Relaxed structures: FrOsF6

Films of FrOsF6 with (11-20) faces were cut to different thicknesses. Each has the bulk's composition, and bare surfaces. Indices refer to the conventional cell of the ordered crystal (R-3). The in-plane lattice was held at the bulk's, and all atoms relaxed.

FrOsF6 (R-3), spin-polarized, relaxed in r2SCAN:
{"group": "R-3", "cell": {"a": 7.964, "c": 8.18}, "sites": [["F", "18f", 0.0464, 0.8351, 0.6354], ["Fr", "3a", 0, 0, 0], ["Os", "3b", 0, 0, 0.5]]}

The (11-20) surface of FrOsF6 (R-3), 4.0 Å film, spin-polarized, relaxed in r2SCAN:
8
Lattice="5.3466 0.033 0 -1.2122 7.0325 0 0 0 15.913" pbc="T T F"
F 3.487 0.886 6.494
F -0.032 6.577 6.906
F 2.244 5.376 7.505
Os 2.673 0.017 7.957
Fr -0.606 3.516 7.957
F 1.891 1.69 8.408
F 4.167 0.489 9.007
F 0.647 6.18 9.419

The (11-20) surface of FrOsF6 (R-3), 4.0 Å film, spin-polarized, relaxed in PBEsol:
8
Lattice="5.4067 -0.0028 0 -1.2731 7.0669 0 0 0 15.913" pbc="T T F"
F 3.792 0.776 6.625
F 0.275 6.33 6.658
F 2.412 5.439 7.908
Os 2.703 -0.001 7.957
F 1.722 1.625 8.005
Fr -0.637 3.533 7.957
F 3.858 0.735 9.255
F 0.342 6.288 9.288

The (11-20) surface of FrOsF6 (R-3), 8.1 Å film, spin-polarized, relaxed in r2SCAN:
16
Lattice="5.3466 0.033 0 -1.2122 7.0325 0 0 0 19.9535" pbc="T T F"
F 3.518 0.836 6.524
F -0.05 6.637 6.975
F 2.186 5.358 7.545
Os 2.684 0.02 7.995
Fr -0.606 3.527 8.031
F 1.962 1.713 8.45
F 4.214 0.427 9.041
F 0.634 6.256 9.502
F 2.894 4.326 10.452
F 0.526 3.122 10.912
F 2.779 1.836 11.504
Fr 4.135 7.055 11.923
Os 2.056 3.529 11.959
F 1.342 5.224 12.409
F 3.578 3.944 12.979
F 1.222 2.713 13.429

The (11-20) surface of FrOsF6 (R-3), 8.1 Å film, spin-polarized, relaxed in PBEsol:
16
Lattice="5.4067 -0.0028 0 -1.2731 7.0669 0 0 0 19.9535" pbc="T T F"
F 3.666 0.753 6.483
F 0.037 6.524 6.761
F 2.237 5.362 7.628
Os 1.431 7.056 7.901
Fr 4.75 3.532 8.077
F 1.894 1.679 8.191
F 4.107 0.504 9.078
F 0.465 6.31 9.361
F 3.032 4.288 10.593
F 0.663 3.026 10.876
F 2.876 1.851 11.763
Fr -1.253 7.066 11.877
Os 2.066 3.542 12.052
F 1.26 5.235 12.326
F 3.46 4.074 13.192
F 1.104 2.777 13.47

The (11-20) surface of FrOsF6 (R-3), 12.1 Å film, spin-polarized, relaxed in r2SCAN:
24
Lattice="5.3466 0.033 0 -1.2122 7.0325 0 0 0 23.994" pbc="T T F"
F 3.518 0.834 6.557
F -0.043 6.621 7.01
F 2.201 5.352 7.582
Fr -0.595 3.517 8.049
Os 1.478 7.045 8.031
F 1.96 1.703 8.485
F 4.219 0.432 9.073
F 0.646 6.241 9.534
F 2.915 4.31 10.496
F 0.522 3.17 10.97
F 2.743 1.833 11.528
Fr 0 0 11.997
Os 2.067 3.533 11.997
F 1.391 5.233 12.466
F 3.612 3.895 13.024
F 1.219 2.755 13.498
F 3.488 0.825 14.46
F -0.084 6.634 14.921
F 2.175 5.362 15.509
Fr 4.729 3.548 15.945
Os 2.656 0.021 15.963
F 1.933 1.713 16.412
F 4.177 0.445 16.984
F 0.616 6.232 17.437

The (11-20) surface of FrOsF6 (R-3), 12.1 Å film, spin-polarized, relaxed in PBEsol:
24
Lattice="5.4067 -0.0028 0 -1.2731 7.0669 0 0 0 23.994" pbc="T T F"
F 3.657 0.764 6.516
F 0.005 6.575 6.82
F 2.188 5.355 7.639
Os 2.703 0 7.944
Fr 4.762 3.536 8.02
F 1.938 1.709 8.254
F 4.134 0.473 9.099
F 0.472 6.324 9.408
F 3.037 4.248 10.54
F 0.617 3.096 10.863
F 2.793 1.817 11.676
Fr 0 0 11.997
Os 2.067 3.532 11.997
F 1.341 5.247 12.318
F 3.516 3.968 13.131
F 1.096 2.816 13.454
F 3.661 0.74 14.586
F -0.001 6.591 14.895
F 2.196 5.355 15.741
Fr -0.628 3.528 15.974
Os 1.431 7.064 16.05
F 1.945 1.709 16.356
F 4.129 0.489 17.174
F 0.477 6.3 17.478
